Relaxed point defects in LuCuGa3 (Cmcm)

Each is one defect in a periodic cell, named by the atoms that it adds and removes. Nearby atoms may have rearranged, and its site needn't be the most stable one. Unless it was free, the lattice is the bulk crystal's, which may come from another functional.

One interstitial H atom (Cu2Ga6HLu2), relaxed in r2SCAN with the lattice free:
11
Lattice="0.0407 0.0375 5.6483 5.7389 -0.0541 0.0399 8.557 5.3026 0.0953" pbc="T T T"
H 6.813 2.223 0.335
Cu 5.805 1.377 1.32
Lu 8.661 2.479 1.377
Ga 11.463 3.686 1.487
Ga 1.44 0.041 2.751
Ga 12.99 5.231 2.846
Ga 2.97 1.561 4.156
Lu 5.81 2.675 4.185
Cu 8.632 3.824 4.186
Ga 10.059 5.157 5.62
Ga 13.002 5.261 5.663
